Relaxed structures from a DFT study of an adlayer of atomic H on Al-terminated Al3Ta(110)

They can include metastable forms and reference structures, such as a clean host or a free molecule. Learned potentials proposed many of the starting structures, and made any amorphous part.

A slab (Al66H21Ta18), relaxed in rev-vdW-DF2 with the first 48 atoms held:
105
Lattice="10.8783 0 0 -2.7196 12.8247 0 0 0 25" pbc="T T F"
Al 1.36 2.138 6
Al 4.079 2.138 6
Al 6.799 2.138 6
Al 9.518 2.138 6
Al -1.36 6.412 6
Al 1.36 6.412 6
Al 4.079 6.412 6
Al 6.799 6.412 6
Al -1.36 10.687 6
Al 1.36 10.687 6
Al 4.079 10.687 6
Al 6.799 10.687 6
Al 0 0 7.36
Ta 2.72 0 7.36
Al 5.439 0 7.36
Ta 8.159 0 7.36
Ta 0 4.275 7.36
Al 2.72 4.275 7.36
Ta 5.439 4.275 7.36
Al 8.159 4.275 7.36
Al 0 8.55 7.36
Ta 2.72 8.55 7.36
Al 5.439 8.55 7.36
Ta 8.159 8.55 7.36
Al 1.36 2.138 8.72
Al 4.079 2.138 8.72
Al 6.799 2.138 8.72
Al 9.518 2.138 8.72
Al -1.36 6.412 8.72
Al 1.36 6.412 8.72
Al 4.079 6.412 8.72
Al 6.799 6.412 8.72
Al -1.36 10.687 8.72
Al 1.36 10.687 8.72
Al 4.079 10.687 8.72
Al 6.799 10.687 8.72
Ta 0 0 10.079
Al 2.72 0 10.079
Ta 5.439 0 10.079
Al 8.159 0 10.079
Al 0 4.275 10.079
Ta 2.72 4.275 10.079
Al 5.439 4.275 10.079
Ta 8.159 4.275 10.079
Ta 0 8.55 10.079
Al 2.72 8.55 10.079
Ta 5.439 8.55 10.079
Al 8.159 8.55 10.079
Al 1.35 2.132 11.446
Al 4.076 2.138 11.427
Al 6.804 2.143 11.449
Al -1.355 6.418 11.449
Al 4.069 6.407 11.446
Al 6.795 6.412 11.427
Al -1.363 10.687 11.427
Al 1.364 10.693 11.449
Al 6.789 10.682 11.446
Al 9.517 2.136 11.511
Al 1.358 6.411 11.511
Al 4.077 10.685 11.511
Al 5.422 0.051 12.786
Al 2.733 4.222 12.807
Ta 5.436 4.274 12.793
Al 8.142 4.326 12.785
Al 5.452 8.497 12.806
Ta 8.155 8.548 12.793
Al -0.017 8.601 12.786
Al -2.707 12.772 12.807
Ta -0.003 12.823 12.793
Ta 8.152 -0.001 12.936
Ta -0.006 4.274 12.936
Ta 2.713 8.549 12.936
Al 1.375 2.032 14.181
Al 4.046 2.109 14.17
Al 6.734 2.261 14.177
Al 4.095 6.307 14.181
Al 6.767 6.385 14.171
Al 9.455 6.535 14.177
Al 6.815 10.582 14.181
Al -1.392 10.659 14.17
Al 1.296 10.81 14.177
Al 9.5 2.148 14.279
Al 1.341 6.421 14.281
Al 4.06 10.695 14.279
H 8.915 0.488 14.553
H -0.773 3.805 14.558
H 5.572 4.195 14.612
H 0.763 4.759 14.553
H 1.943 8.079 14.556
H 8.281 8.475 14.612
H 3.478 9.034 14.554
H 4.668 12.351 14.557
H 0.127 12.745 14.612
H 0.03 1.628 15.29
H 5.395 1.687 15.261
H 2.704 2.573 15.276
H 8.077 2.664 15.279
H 2.75 5.903 15.29
H 8.116 5.961 15.261
H 5.426 6.849 15.276
H -0.08 6.937 15.281
H -0.043 10.236 15.261
H 5.47 10.176 15.289
H 8.145 11.123 15.275
H 2.639 11.213 15.28

A slab (Al66H21Ta18), relaxed in rev-vdW-DF2 with the first 48 atoms held:
105
Lattice="10.8783 0 0 -2.7196 12.8247 0 0 0 25" pbc="T T F"
Al 1.36 2.138 6
Al 4.079 2.138 6
Al 6.799 2.138 6
Al 9.518 2.138 6
Al -1.36 6.412 6
Al 1.36 6.412 6
Al 4.079 6.412 6
Al 6.799 6.412 6
Al -1.36 10.687 6
Al 1.36 10.687 6
Al 4.079 10.687 6
Al 6.799 10.687 6
Al 0 0 7.36
Ta 2.72 0 7.36
Al 5.439 0 7.36
Ta 8.159 0 7.36
Ta 0 4.275 7.36
Al 2.72 4.275 7.36
Ta 5.439 4.275 7.36
Al 8.159 4.275 7.36
Al 0 8.55 7.36
Ta 2.72 8.55 7.36
Al 5.439 8.55 7.36
Ta 8.159 8.55 7.36
Al 1.36 2.138 8.72
Al 4.079 2.138 8.72
Al 6.799 2.138 8.72
Al 9.518 2.138 8.72
Al -1.36 6.412 8.72
Al 1.36 6.412 8.72
Al 4.079 6.412 8.72
Al 6.799 6.412 8.72
Al -1.36 10.687 8.72
Al 1.36 10.687 8.72
Al 4.079 10.687 8.72
Al 6.799 10.687 8.72
Ta 0 0 10.079
Al 2.72 0 10.079
Ta 5.439 0 10.079
Al 8.159 0 10.079
Al 0 4.275 10.079
Ta 2.72 4.275 10.079
Al 5.439 4.275 10.079
Ta 8.159 4.275 10.079
Ta 0 8.55 10.079
Al 2.72 8.55 10.079
Ta 5.439 8.55 10.079
Al 8.159 8.55 10.079
Al 1.366 2.144 11.427
Al 9.521 2.138 11.449
Al 1.357 6.411 11.449
Al 9.511 6.405 11.426
Al -1.36 10.687 11.433
Al 4.079 10.687 11.434
Al 4.091 2.129 11.451
Al 6.809 2.143 11.489
Al 4.069 6.407 11.488
Al 6.786 6.421 11.451
Al 1.359 10.691 11.456
Al 6.799 10.684 11.456
Al 5.428 8.569 12.746
Al 2.729 12.804 12.745
Al 0.036 0.051 12.83
Al 2.718 4.235 12.812
Ta 0 4.275 12.806
Al 8.161 4.316 12.813
Al -0.037 8.498 12.83
Ta 8.154 8.56 12.817
Ta 0.004 12.814 12.817
Ta 5.439 4.275 12.911
Ta 2.707 8.559 12.875
Ta 5.451 12.815 12.876
H 1.422 9.123 14.12
H 6.736 12.253 14.121
Al 4.014 2.038 14.183
Al 6.819 2.01 14.246
Al 1.325 2.157 14.18
Al 9.533 2.276 14.182
Al 1.343 6.272 14.182
Al -1.328 6.394 14.179
Al 4.057 6.538 14.245
Al 6.862 6.512 14.183
Al -1.361 10.687 14.162
Al 4.079 10.687 14.17
Al 6.834 10.413 14.314
Al 1.323 10.962 14.314
H 5.969 3.58 14.526
H 4.912 4.97 14.527
H 7.655 0.354 14.617
H 0.008 4.277 14.631
H 3.22 8.194 14.616
H 7.798 8.595 14.627
H 0.36 12.778 14.627
H 5.365 1.516 15.228
H 5.51 7.034 15.227
H -0.067 1.685 15.268
H 2.652 2.557 15.298
H 8.158 2.635 15.273
H 2.718 5.913 15.272
H 8.225 5.994 15.299
H 0.064 6.864 15.268
H -0.03 10.301 15.31
H 8.186 11.072 15.31
H 5.445 10.187 15.357
H 2.711 11.187 15.358

A slab (Al66H21Ta18), relaxed in rev-vdW-DF2 with the first 48 atoms held:
105
Lattice="10.8783 0 0 -2.7196 12.8247 0 0 0 25" pbc="T T F"
Al 1.36 2.138 6
Al 4.079 2.138 6
Al 6.799 2.138 6
Al 9.518 2.138 6
Al -1.36 6.412 6
Al 1.36 6.412 6
Al 4.079 6.412 6
Al 6.799 6.412 6
Al -1.36 10.687 6
Al 1.36 10.687 6
Al 4.079 10.687 6
Al 6.799 10.687 6
Al 0 0 7.36
Ta 2.72 0 7.36
Al 5.439 0 7.36
Ta 8.159 0 7.36
Ta 0 4.275 7.36
Al 2.72 4.275 7.36
Ta 5.439 4.275 7.36
Al 8.159 4.275 7.36
Al 0 8.55 7.36
Ta 2.72 8.55 7.36
Al 5.439 8.55 7.36
Ta 8.159 8.55 7.36
Al 1.36 2.138 8.72
Al 4.079 2.138 8.72
Al 6.799 2.138 8.72
Al 9.518 2.138 8.72
Al -1.36 6.412 8.72
Al 1.36 6.412 8.72
Al 4.079 6.412 8.72
Al 6.799 6.412 8.72
Al -1.36 10.687 8.72
Al 1.36 10.687 8.72
Al 4.079 10.687 8.72
Al 6.799 10.687 8.72
Ta 0 0 10.079
Al 2.72 0 10.079
Ta 5.439 0 10.079
Al 8.159 0 10.079
Al 0 4.275 10.079
Ta 2.72 4.275 10.079
Al 5.439 4.275 10.079
Ta 8.159 4.275 10.079
Ta 0 8.55 10.079
Al 2.72 8.55 10.079
Ta 5.439 8.55 10.079
Al 8.159 8.55 10.079
Al 4.082 2.138 11.449
Al 6.806 2.144 11.426
Al 4.072 6.405 11.426
Al 6.796 6.412 11.449
Al -1.36 10.687 11.434
Al 4.079 10.687 11.433
Al 1.371 2.142 11.488
Al 9.531 2.129 11.452
Al 1.347 6.421 11.452
Al 9.507 6.407 11.488
Al 1.36 10.684 11.456
Al 6.798 10.691 11.456
Al -0.011 8.571 12.745
Al -2.709 12.804 12.746
Al 5.476 0.052 12.829
Al 8.156 4.234 12.812
Al 2.721 4.315 12.812
Ta 5.439 4.275 12.806
Al 5.402 8.498 12.829
Ta 2.715 8.561 12.817
Ta 5.443 12.814 12.817
Ta 0 4.275 12.912
Ta 8.146 8.559 12.875
Ta 0.012 12.815 12.875
H 6.859 9.122 14.118
H 1.3 12.252 14.118
Al 1.381 2.011 14.245
Al 9.454 2.037 14.183
Al 6.764 2.156 14.18
Al 4.094 2.277 14.183
Al 6.783 6.272 14.182
Al 4.113 6.394 14.18
Al -1.382 6.538 14.244
Al 1.423 6.513 14.183
Al -1.36 10.688 14.17
Al 4.079 10.687 14.162
Al 1.395 10.413 14.315
Al 6.763 10.961 14.314
H 0.529 3.58 14.527
H -0.529 4.97 14.527
H 2.218 0.354 14.616
H 5.441 4.278 14.632
H 8.659 8.195 14.616
H 2.358 8.596 14.626
H 5.8 12.778 14.626
H -0.073 1.516 15.228
H 0.072 7.034 15.227
H 5.373 1.685 15.268
H 2.719 2.634 15.273
H 8.091 2.555 15.299
H 8.158 5.915 15.272
H 2.787 5.995 15.298
H 5.504 6.866 15.267
H 5.41 10.301 15.31
H 2.748 11.073 15.31
H 0.008 10.187 15.359
H 8.15 11.187 15.358

A slab (Al66H21Ta18), relaxed in rev-vdW-DF2 with the first 48 atoms held:
105
Lattice="10.8783 0 0 -2.7196 12.8247 0 0 0 25" pbc="T T F"
Al 1.36 2.138 6
Al 4.079 2.138 6
Al 6.799 2.138 6
Al 9.518 2.138 6
Al -1.36 6.412 6
Al 1.36 6.412 6
Al 4.079 6.412 6
Al 6.799 6.412 6
Al -1.36 10.687 6
Al 1.36 10.687 6
Al 4.079 10.687 6
Al 6.799 10.687 6
Al 0 0 7.36
Ta 2.72 0 7.36
Al 5.439 0 7.36
Ta 8.159 0 7.36
Ta 0 4.275 7.36
Al 2.72 4.275 7.36
Ta 5.439 4.275 7.36
Al 8.159 4.275 7.36
Al 0 8.55 7.36
Ta 2.72 8.55 7.36
Al 5.439 8.55 7.36
Ta 8.159 8.55 7.36
Al 1.36 2.138 8.72
Al 4.079 2.138 8.72
Al 6.799 2.138 8.72
Al 9.518 2.138 8.72
Al -1.36 6.412 8.72
Al 1.36 6.412 8.72
Al 4.079 6.412 8.72
Al 6.799 6.412 8.72
Al -1.36 10.687 8.72
Al 1.36 10.687 8.72
Al 4.079 10.687 8.72
Al 6.799 10.687 8.72
Ta 0 0 10.079
Al 2.72 0 10.079
Ta 5.439 0 10.079
Al 8.159 0 10.079
Al 0 4.275 10.079
Ta 2.72 4.275 10.079
Al 5.439 4.275 10.079
Ta 8.159 4.275 10.079
Ta 0 8.55 10.079
Al 2.72 8.55 10.079
Ta 5.439 8.55 10.079
Al 8.159 8.55 10.079
Al 4.071 2.119 11.43
Al -1.346 6.422 11.448
Al 4.085 6.413 11.439
Al 1.346 2.119 11.473
Al 9.515 2.149 11.459
Al 6.779 2.152 11.458
Al 1.368 6.423 11.455
Al 6.804 6.411 11.454
Al -1.374 10.678 11.456
Al 1.363 10.684 11.456
Al 4.089 10.691 11.468
Al 6.791 10.68 11.558
Ta 8.114 0.066 12.799
Al 2.756 4.218 12.831
Ta 0.022 4.288 12.842
Ta 5.441 4.268 12.807
Al 8.17 4.282 12.757
Ta 2.731 8.539 12.807
Ta 8.183 8.498 12.833
Al 0 8.577 12.782
Ta -0.013 12.803 12.814
Al 2.705 12.807 12.84
Al 5.459 8.551 12.886
Al 8.109 12.755 12.861
H 1.309 4.868 14.082
Al 1.436 1.956 14.208
Al 4.108 2.105 14.159
Al 6.8 2.247 14.183
Al 9.583 2.196 14.182
Al 6.769 6.295 14.188
Al 4.092 6.391 14.176
Al 9.518 6.391 14.169
Al 1.454 10.65 14.188
Al -1.324 10.712 14.187
Al 4.279 10.738 14.21
H 5.87 11.809 14.171
Al 1.413 6.708 14.309
H 7.854 0.724 14.488
H 2.54 0.076 14.633
H -0.458 3.868 14.567
H 5.722 4.13 14.611
H 8.519 8.141 14.598
H 2.471 8.591 14.625
Al 7.174 9.554 15.12
H 2.737 2.594 15.243
H 8.216 2.773 15.194
H 8.134 5.869 15.25
H 0.115 10.166 15.22
H 2.83 11.142 15.231
H 0.069 1.639 15.274
H 5.451 1.69 15.264
H 2.742 6.027 15.319
H 5.44 6.838 15.284
H 0.003 6.905 15.339
H 5.386 10.09 15.368
H 8.409 10.957 15.45
H 7.216 8.993 16.615

A slab (Al66H24Ta18), relaxed in rev-vdW-DF2 with the first 48 atoms held:
108
Lattice="10.8783 0 0 -2.7196 12.8247 0 0 0 25" pbc="T T F"
Al 1.36 2.138 6
Al 4.079 2.138 6
Al 6.799 2.138 6
Al 9.518 2.138 6
Al -1.36 6.412 6
Al 1.36 6.412 6
Al 4.079 6.412 6
Al 6.799 6.412 6
Al -1.36 10.687 6
Al 1.36 10.687 6
Al 4.079 10.687 6
Al 6.799 10.687 6
Al 0 0 7.36
Ta 2.72 0 7.36
Al 5.439 0 7.36
Ta 8.159 0 7.36
Ta 0 4.275 7.36
Al 2.72 4.275 7.36
Ta 5.439 4.275 7.36
Al 8.159 4.275 7.36
Al 0 8.55 7.36
Ta 2.72 8.55 7.36
Al 5.439 8.55 7.36
Ta 8.159 8.55 7.36
Al 1.36 2.138 8.72
Al 4.079 2.138 8.72
Al 6.799 2.138 8.72
Al 9.518 2.138 8.72
Al -1.36 6.412 8.72
Al 1.36 6.412 8.72
Al 4.079 6.412 8.72
Al 6.799 6.412 8.72
Al -1.36 10.687 8.72
Al 1.36 10.687 8.72
Al 4.079 10.687 8.72
Al 6.799 10.687 8.72
Ta 0 0 10.079
Al 2.72 0 10.079
Ta 5.439 0 10.079
Al 8.159 0 10.079
Al 0 4.275 10.079
Ta 2.72 4.275 10.079
Al 5.439 4.275 10.079
Ta 8.159 4.275 10.079
Ta 0 8.55 10.079
Al 2.72 8.55 10.079
Ta 5.439 8.55 10.079
Al 8.159 8.55 10.079
Al 4.08 2.138 11.442
Al 9.519 2.138 11.443
Al 1.36 6.412 11.442
Al 6.799 6.412 11.443
Al -1.36 10.687 11.443
Al 4.079 10.687 11.442
Al 1.36 2.138 11.489
Al 6.799 2.138 11.489
Al -1.36 6.413 11.488
Al 4.079 6.412 11.489
Al 1.36 10.688 11.489
Al 6.799 10.688 11.489
Al 0 0.001 12.754
Al 5.439 0.001 12.754
Al 2.72 4.276 12.754
Al 8.159 4.275 12.754
Al 0 8.55 12.754
Al 5.439 8.55 12.754
Ta 2.72 0 12.925
Ta 8.159 0 12.925
Ta 0 4.275 12.925
Ta 5.439 4.275 12.925
Ta 2.72 8.55 12.925
Ta 8.159 8.55 12.925
Al 4.08 2.138 14.17
Al 9.519 2.138 14.17
Al 1.361 6.414 14.17
Al 6.8 6.413 14.17
Al -1.359 10.688 14.17
Al 4.08 10.688 14.17
Al 1.361 2.134 14.289
Al 6.8 2.135 14.289
Al -1.359 6.409 14.289
Al 4.08 6.41 14.29
Al 1.361 10.684 14.289
Al 6.8 10.684 14.289
H 1.905 0.434 14.539
H 7.343 0.435 14.538
H 0.823 3.835 14.534
H 6.261 3.838 14.535
H -0.814 4.71 14.54
H 4.622 4.709 14.539
H 3.543 8.112 14.534
H 8.981 8.111 14.534
H 1.904 8.984 14.539
H 7.343 8.984 14.539
H 0.823 12.385 14.534
H 6.262 12.386 14.534
H -0.046 1.648 15.29
H 5.393 1.648 15.291
H 2.767 2.627 15.289
H 8.206 2.627 15.29
H 2.673 5.924 15.291
H 8.113 5.923 15.29
H 0.048 6.902 15.289
H 5.487 6.901 15.29
H -0.046 10.198 15.29
H 5.393 10.198 15.29
H 2.767 11.176 15.29
H 8.206 11.177 15.29

A slab (Al66H24Ta18), relaxed in rev-vdW-DF2 with the first 48 atoms held:
108
Lattice="10.8783 0 0 -2.7196 12.8247 0 0 0 25" pbc="T T F"
Al 1.36 2.138 6
Al 4.079 2.138 6
Al 6.799 2.138 6
Al 9.518 2.138 6
Al -1.36 6.412 6
Al 1.36 6.412 6
Al 4.079 6.412 6
Al 6.799 6.412 6
Al -1.36 10.687 6
Al 1.36 10.687 6
Al 4.079 10.687 6
Al 6.799 10.687 6
Al 0 0 7.36
Ta 2.72 0 7.36
Al 5.439 0 7.36
Ta 8.159 0 7.36
Ta 0 4.275 7.36
Al 2.72 4.275 7.36
Ta 5.439 4.275 7.36
Al 8.159 4.275 7.36
Al 0 8.55 7.36
Ta 2.72 8.55 7.36
Al 5.439 8.55 7.36
Ta 8.159 8.55 7.36
Al 1.36 2.138 8.72
Al 4.079 2.138 8.72
Al 6.799 2.138 8.72
Al 9.518 2.138 8.72
Al -1.36 6.412 8.72
Al 1.36 6.412 8.72
Al 4.079 6.412 8.72
Al 6.799 6.412 8.72
Al -1.36 10.687 8.72
Al 1.36 10.687 8.72
Al 4.079 10.687 8.72
Al 6.799 10.687 8.72
Ta 0 0 10.079
Al 2.72 0 10.079
Ta 5.439 0 10.079
Al 8.159 0 10.079
Al 0 4.275 10.079
Ta 2.72 4.275 10.079
Al 5.439 4.275 10.079
Ta 8.159 4.275 10.079
Ta 0 8.55 10.079
Al 2.72 8.55 10.079
Ta 5.439 8.55 10.079
Al 8.159 8.55 10.079
Al 6.787 2.159 11.442
Al 4.087 6.409 11.443
Al 6.808 6.395 11.432
Al -1.353 10.662 11.438
Al 4.073 10.705 11.45
Al 6.789 10.685 11.426
Al 1.353 2.114 11.495
Al 4.072 2.148 11.493
Al 9.514 2.147 11.455
Al -1.347 6.418 11.454
Al 1.37 6.412 11.479
Al 1.369 10.678 11.491
Al 5.458 0.013 12.782
Ta 8.164 0.015 12.794
Al 2.759 4.211 12.846
Ta 5.471 4.311 12.822
Al 8.184 4.307 12.816
Al 5.453 8.498 12.794
Ta 8.122 8.537 12.769
Al -0.033 8.595 12.771
Ta -0.007 12.762 12.838
Al 8.154 12.78 12.804
Ta 0.025 4.277 12.881
Ta 2.702 8.569 12.878
H 4.102 0.992 13.503
H 4.078 9.194 13.983
Al 6.81 10.63 14.145
Al 9.569 2.008 14.201
Al 1.559 2.058 14.233
Al 6.827 2.139 14.156
Al 4.02 6.38 14.17
Al 6.731 6.431 14.165
Al 1.316 6.513 14.206
Al 9.398 6.565 14.187
Al -1.452 10.617 14.157
H 0.875 11.808 14.206
Al 4.203 11.051 14.327
H 2.271 0.437 14.55
H -0.369 3.529 14.493
H 0.37 5.009 14.516
H 5.812 4.673 14.584
H 2.372 8.156 14.631
H 8.457 8.423 14.565
H 5.342 12.777 14.621
Al 1.454 10.18 14.8
Al 4.488 3.24 15.125
H 0.139 1.529 15.196
H 8.259 2.586 15.228
H 2.648 5.923 15.237
H 5.3 6.923 15.241
H -0.11 7.048 15.216
H 8.062 11.171 15.231
H 2.806 2.58 15.325
H 8.052 6.014 15.286
H -0.42 10.052 15.289
H 5.527 10.265 15.272
H 5.687 1.844 15.43
H 3.035 11.283 15.433
H 1.47 9.984 16.384
H 4.51 3.88 16.59

A slab (Al66H24Ta18), relaxed in rev-vdW-DF2 with the first 48 atoms held:
108
Lattice="10.8783 0 0 -2.7196 12.8247 0 0 0 25" pbc="T T F"
Al 1.36 2.138 6
Al 4.079 2.138 6
Al 6.799 2.138 6
Al 9.518 2.138 6
Al -1.36 6.412 6
Al 1.36 6.412 6
Al 4.079 6.412 6
Al 6.799 6.412 6
Al -1.36 10.687 6
Al 1.36 10.687 6
Al 4.079 10.687 6
Al 6.799 10.687 6
Al 0 0 7.36
Ta 2.72 0 7.36
Al 5.439 0 7.36
Ta 8.159 0 7.36
Ta 0 4.275 7.36
Al 2.72 4.275 7.36
Ta 5.439 4.275 7.36
Al 8.159 4.275 7.36
Al 0 8.55 7.36
Ta 2.72 8.55 7.36
Al 5.439 8.55 7.36
Ta 8.159 8.55 7.36
Al 1.36 2.138 8.72
Al 4.079 2.138 8.72
Al 6.799 2.138 8.72
Al 9.518 2.138 8.72
Al -1.36 6.412 8.72
Al 1.36 6.412 8.72
Al 4.079 6.412 8.72
Al 6.799 6.412 8.72
Al -1.36 10.687 8.72
Al 1.36 10.687 8.72
Al 4.079 10.687 8.72
Al 6.799 10.687 8.72
Ta 0 0 10.079
Al 2.72 0 10.079
Ta 5.439 0 10.079
Al 8.159 0 10.079
Al 0 4.275 10.079
Ta 2.72 4.275 10.079
Al 5.439 4.275 10.079
Ta 8.159 4.275 10.079
Ta 0 8.55 10.079
Al 2.72 8.55 10.079
Ta 5.439 8.55 10.079
Al 8.159 8.55 10.079
Al 4.08 2.137 11.443
Al 9.52 2.137 11.442
Al 1.361 6.412 11.442
Al 6.8 6.412 11.443
Al -1.359 10.688 11.443
Al 4.08 10.688 11.442
Al 1.361 2.138 11.489
Al 6.8 2.137 11.489
Al -1.359 6.412 11.489
Al 4.081 6.413 11.489
Al 1.361 10.688 11.489
Al 6.8 10.688 11.489
Al 0.001 0.001 12.753
Al 5.441 0 12.754
Al 2.721 4.276 12.754
Al 8.16 4.275 12.754
Al 0.001 8.549 12.754
Al 5.44 8.55 12.753
Ta 2.721 0 12.924
Ta 8.16 0 12.925
Ta 0.002 4.275 12.925
Ta 5.441 4.275 12.925
Ta 2.72 8.55 12.926
Ta 8.16 8.55 12.925
Al 4.081 2.137 14.171
Al 9.521 2.137 14.17
Al 1.361 6.412 14.17
Al 6.8 6.413 14.17
Al -1.359 10.688 14.171
Al 4.08 10.688 14.17
Al 1.362 2.137 14.289
Al 6.802 2.138 14.288
Al -1.357 6.412 14.29
Al 4.08 6.414 14.29
Al 1.361 10.687 14.29
Al 6.799 10.687 14.288
H 1.902 0.435 14.536
H 7.34 0.435 14.537
H 0.823 3.839 14.536
H 6.258 3.838 14.537
H -0.817 4.709 14.538
H 4.621 4.713 14.536
H 3.539 8.116 14.539
H 8.981 8.114 14.536
H 1.898 8.985 14.536
H 7.344 8.987 14.538
H 0.823 12.39 14.535
H 6.259 12.389 14.537
H -0.043 1.648 15.291
H 5.394 1.646 15.289
H 2.769 2.627 15.291
H 8.207 2.627 15.291
H 2.675 5.923 15.292
H 8.114 5.922 15.29
H 0.048 6.902 15.292
H 5.487 6.904 15.29
H -0.047 10.198 15.291
H 5.394 10.197 15.291
H 2.766 11.177 15.292
H 8.206 11.18 15.289

A slab (Al66H24Ta18), relaxed in rev-vdW-DF2 with the first 48 atoms held:
108
Lattice="10.8783 0 0 -2.7196 12.8247 0 0 0 25" pbc="T T F"
Al 1.36 2.138 6
Al 4.079 2.138 6
Al 6.799 2.138 6
Al 9.518 2.138 6
Al -1.36 6.412 6
Al 1.36 6.412 6
Al 4.079 6.412 6
Al 6.799 6.412 6
Al -1.36 10.687 6
Al 1.36 10.687 6
Al 4.079 10.687 6
Al 6.799 10.687 6
Al 0 0 7.36
Ta 2.72 0 7.36
Al 5.439 0 7.36
Ta 8.159 0 7.36
Ta 0 4.275 7.36
Al 2.72 4.275 7.36
Ta 5.439 4.275 7.36
Al 8.159 4.275 7.36
Al 0 8.55 7.36
Ta 2.72 8.55 7.36
Al 5.439 8.55 7.36
Ta 8.159 8.55 7.36
Al 1.36 2.138 8.72
Al 4.079 2.138 8.72
Al 6.799 2.138 8.72
Al 9.518 2.138 8.72
Al -1.36 6.412 8.72
Al 1.36 6.412 8.72
Al 4.079 6.412 8.72
Al 6.799 6.412 8.72
Al -1.36 10.687 8.72
Al 1.36 10.687 8.72
Al 4.079 10.687 8.72
Al 6.799 10.687 8.72
Ta 0 0 10.079
Al 2.72 0 10.079
Ta 5.439 0 10.079
Al 8.159 0 10.079
Al 0 4.275 10.079
Ta 2.72 4.275 10.079
Al 5.439 4.275 10.079
Ta 8.159 4.275 10.079
Ta 0 8.55 10.079
Al 2.72 8.55 10.079
Ta 5.439 8.55 10.079
Al 8.159 8.55 10.079
Al 4.077 6.418 11.419
Al 1.357 10.68 11.429
Al 4.087 10.67 11.446
Al 4.088 2.142 11.452
Al 6.795 2.132 11.451
Al 1.389 2.172 11.472
Al 9.502 2.153 11.462
Al -1.356 6.433 11.468
Al 1.361 6.409 11.479
Al 6.793 6.45 11.465
Al -1.365 10.676 11.494
Al 6.797 10.658 11.476
Al 5.398 8.522 12.734
Ta 2.706 0.007 12.828
Al 0.001 0.286 12.823
Al 8.209 4.238 12.807
Al 2.762 4.286 12.772
Ta 5.479 4.3 12.79
Al -0.007 8.586 12.757
Al 2.704 12.783 12.75
Ta 5.442 12.794 12.843
Ta 0.02 4.273 12.877
Ta 2.704 8.539 12.882
Ta 8.136 8.571 13.043
H 6.814 4.757 14.024
H 6.812 12.303 14.04
Al 6.793 1.996 14.122
Al 4.147 2.139 14.134
H -1.364 12.324 14.068
Al 4.108 6.354 14.156
Al 9.5 6.418 14.215
Al 1.278 10.742 14.17
Al 4.022 10.72 14.207
Al 1.34 6.246 14.28
Al 6.781 6.588 14.333
Al 6.737 10.506 14.326
Al 1.453 2.315 14.364
Al 9.486 2.335 14.435
H 1.89 7.944 14.434
Al -1.399 10.524 14.367
H 3.16 0.529 14.537
H 5.078 3.797 14.501
H 3.365 9.036 14.531
H 7.761 0.43 14.582
H -1.787 8.701 14.627
H 0.356 4.545 14.669
H 7.229 8.537 14.664
H 2.989 2.868 15.123
H 7.844 2.866 15.086
H 5.459 1.563 15.178
H 2.753 5.872 15.296
H 8.14 5.951 15.343
H -0.045 6.879 15.27
H 2.622 11.191 15.266
H 5.395 6.856 15.377
H 5.363 10.221 15.364
H -0.02 10.267 15.397
H 8.095 11.075 15.392
H 1.087 1.68 15.78
H 9.693 1.754 15.902

A slab (Al66H30Ta18), relaxed in rev-vdW-DF2 with the first 48 atoms held:
114
Lattice="10.8783 0 0 -2.7196 12.8247 0 0 0 25" pbc="T T F"
Al 1.36 2.138 6
Al 4.079 2.138 6
Al 6.799 2.138 6
Al 9.518 2.138 6
Al -1.36 6.412 6
Al 1.36 6.412 6
Al 4.079 6.412 6
Al 6.799 6.412 6
Al -1.36 10.687 6
Al 1.36 10.687 6
Al 4.079 10.687 6
Al 6.799 10.687 6
Al 0 0 7.36
Ta 2.72 0 7.36
Al 5.439 0 7.36
Ta 8.159 0 7.36
Ta 0 4.275 7.36
Al 2.72 4.275 7.36
Ta 5.439 4.275 7.36
Al 8.159 4.275 7.36
Al 0 8.55 7.36
Ta 2.72 8.55 7.36
Al 5.439 8.55 7.36
Ta 8.159 8.55 7.36
Al 1.36 2.138 8.72
Al 4.079 2.138 8.72
Al 6.799 2.138 8.72
Al 9.518 2.138 8.72
Al -1.36 6.412 8.72
Al 1.36 6.412 8.72
Al 4.079 6.412 8.72
Al 6.799 6.412 8.72
Al -1.36 10.687 8.72
Al 1.36 10.687 8.72
Al 4.079 10.687 8.72
Al 6.799 10.687 8.72
Ta 0 0 10.079
Al 2.72 0 10.079
Ta 5.439 0 10.079
Al 8.159 0 10.079
Al 0 4.275 10.079
Ta 2.72 4.275 10.079
Al 5.439 4.275 10.079
Ta 8.159 4.275 10.079
Ta 0 8.55 10.079
Al 2.72 8.55 10.079
Ta 5.439 8.55 10.079
Al 8.159 8.55 10.079
Al 6.806 2.114 11.411
Al 9.534 2.114 11.417
Al -1.349 6.419 11.417
Al 6.821 6.417 11.408
Al 4.078 10.701 11.433
Al 6.813 10.688 11.391
Al 1.367 2.132 11.497
Al 4.106 2.108 11.546
Al 1.383 6.372 11.513
Al -1.35 10.745 11.469
Al 1.372 10.723 11.534
Al 4.104 6.389 11.552
Al 5.468 0.029 12.737
Al 0.094 0.061 12.705
Al 8.14 4.285 12.742
Al 0.05 8.451 12.74
Al 5.488 8.463 12.745
Ta -0.119 4.251 12.843
Ta 5.567 4.272 12.801
Ta 8.189 8.6 12.773
Ta 5.505 12.777 12.77
Ta 2.744 8.569 12.944
Al 2.768 4.227 13.046
Ta 0.029 12.815 13.148
H -1.286 9.075 13.921
H 6.913 12.378 13.944
H 4.183 9.178 13.984
Al 6.876 2.098 14.11
Al 9.495 6.408 14.111
Al 6.902 6.492 14.095
Al 9.476 2.01 14.169
H 9.512 3.883 14.156
Al 6.862 10.503 14.191
H 0.719 3.515 14.267
H 2.609 5.372 14.341
Al -1.331 10.847 14.337
Al 1.429 10.821 14.322
Al 4.19 11.045 14.296
H 2.782 3.154 14.389
H 5.243 3.356 14.351
H 0.145 5.179 14.411
H 7.723 0.041 14.54
H 5.78 5.014 14.468
Al 4.229 6.129 14.525
Al 1.334 6.584 14.548
H 3.033 7.577 14.477
H 7.923 8.119 14.514
H 2.019 9.174 14.539
Al 4.143 1.946 14.626
Al 1.392 1.923 14.658
H -0.895 12.641 14.739
H 0.97 12.58 14.726
H 5.684 7.191 14.998
H -0.374 7.247 15.104
H 5.847 1.349 15.156
H 8.165 2.55 15.213
H 8.197 5.893 15.153
H 10.539 1.44 15.271
H 5.516 10.329 15.328
H -0.007 10.223 15.352
H 8.126 11.083 15.354
H 2.865 11.228 15.398
H 4.028 5.947 16.093
H 1.511 6.493 16.126
H 1.548 2.223 16.214
H 4.016 2.249 16.184
